Relaxed structures: P63/mmc Sr(10-11) on P42/mnm IrO2(101)

2 cells of Sr(10-11) on 3 of IrO2(101), with [1-210] along [010]; the film is strained by +4.5% and +2.5% in the plane and −3.2% along its normal. The learned potential PET-MAD placed the film on the substrate, for up to three pairs of terminations. DFT then relaxed up to 6 Å on each side of the interface, with the rest of the substrate held and the rest of the film rigid, and the same atoms of each slab alone.

The interface (Ir30O60Sr16), relaxed in r2SCAN+rVV10:
106
Lattice="4.4701 0 0 0 16.4209 0 0 0 38.4" pbc="T T F"
O 1.369 0.692 7.522
O 0.859 3.43 7.52
O 1.369 6.166 7.522
O 0.859 8.904 7.52
O 1.369 11.639 7.522
O 0.859 14.378 7.52
Ir 0.114 1.889 8.321
Ir 2.117 4.625 8.32
Ir 0.114 7.362 8.321
Ir 2.117 10.099 8.32
Ir 0.114 12.836 8.321
Ir 2.117 15.572 8.32
O 3.6 0.245 9.088
O 3.098 2.982 9.086
O 3.6 5.719 9.088
O 3.098 8.456 9.086
O 3.6 11.192 9.088
O 3.098 13.929 9.086
O 0.831 1.629 10.124
O 1.407 4.37 10.126
O 0.831 7.103 10.124
O 1.407 9.843 10.126
O 0.831 12.577 10.124
O 1.407 15.317 10.126
Ir 4.449 0.001 10.879
Ir 2.253 2.737 10.879
Ir 4.449 5.474 10.879
Ir 2.253 8.211 10.879
Ir 4.449 10.948 10.879
Ir 2.253 13.684 10.879
O 3.081 1.118 11.686
O 3.622 3.854 11.685
O 3.081 6.591 11.686
O 3.622 9.327 11.685
O 3.081 12.065 11.686
O 3.622 14.801 11.685
O 1.38 2.519 12.679
O 0.855 5.256 12.679
O 1.38 7.992 12.679
O 0.855 10.729 12.679
O 1.38 13.466 12.679
O 0.855 16.203 12.679
Ir 2.235 0.909 13.475
Ir 0 3.646 13.475
Ir 2.235 6.383 13.475
Ir 0 9.12 13.475
Ir 2.235 11.856 13.475
Ir 0 14.593 13.475
O 3.611 2.04 14.28
O 3.078 4.77 14.266
O 3.619 7.51 14.266
O 3.094 10.25 14.279
O 3.627 12.98 14.266
O 3.087 15.72 14.266
O 1.35 0.671 15.237
O 1.354 6.156 15.248
O 0.884 8.882 15.238
O 0.881 14.366 15.248
O 0.878 3.426 15.252
O 1.357 11.637 15.252
Ir 0.011 1.817 16.062
Ir 2.235 4.585 16.066
Ir 4.449 7.316 16.058
Ir 2.224 10.028 16.062
Ir 0 12.795 16.066
Ir 2.256 15.526 16.057
O 3.54 0.287 16.809
O 3.176 3.041 16.838
O 3.545 5.76 16.789
O 3.162 8.496 16.81
O 3.53 11.251 16.837
O 3.16 13.97 16.788
O 0.926 1.548 17.84
O 1.308 9.76 17.839
O 1.42 4.337 17.905
O 0.773 7.071 17.911
O 0.814 12.548 17.905
O 1.462 15.282 17.912
Ir 2.375 2.64 18.608
Ir 4.329 10.851 18.608
Ir 4.421 5.457 18.713
Ir 2.284 13.668 18.715
Ir 2.108 8.187 18.766
Ir 0.128 16.397 18.77
O 3.255 1.187 19.458
O 3.745 3.812 19.544
O 3.451 9.397 19.457
O 2.959 12.021 19.545
O 3.017 6.59 19.643
O 3.687 14.801 19.644
Sr 1.935 4.726 20.699
Sr 0.3 12.936 20.699
Sr 4.435 7.965 20.951
Sr 2.27 16.176 20.951
Sr 4.358 2.578 23.911
Sr 2.35 10.789 23.912
Sr 2.235 6.378 24.66
Sr 0.001 14.589 24.66
Sr 2.237 0.809 27.166
Sr 0.002 9.02 27.166
Sr 4.467 4.564 27.775
Sr 2.232 12.774 27.775
Sr 2.235 7.189 30.329
Sr 0 15.4 30.329
Sr 2.233 2.76 30.87
Sr 4.468 10.97 30.87

The strained slab of P63/mmc Sr(10-11) alone (Sr16), relaxed in r2SCAN+rVV10:
16
Lattice="4.4701 0 0 0 16.4209 0 0 0 23.04" pbc="T T F"
Sr 2.24 4.381 6.527
Sr 0.005 12.592 6.527
Sr 0.006 8.162 7.061
Sr 2.241 16.373 7.061
Sr 0.005 2.573 9.624
Sr 2.24 10.784 9.624
Sr 2.239 6.336 10.226
Sr 0.004 14.547 10.226
Sr 2.242 0.792 12.809
Sr 0.007 9.003 12.809
Sr 0.001 4.547 13.418
Sr 2.236 12.758 13.418
Sr 2.239 7.173 15.972
Sr 0.004 15.383 15.972
Sr 2.238 2.743 16.513
Sr 0.003 10.953 16.513
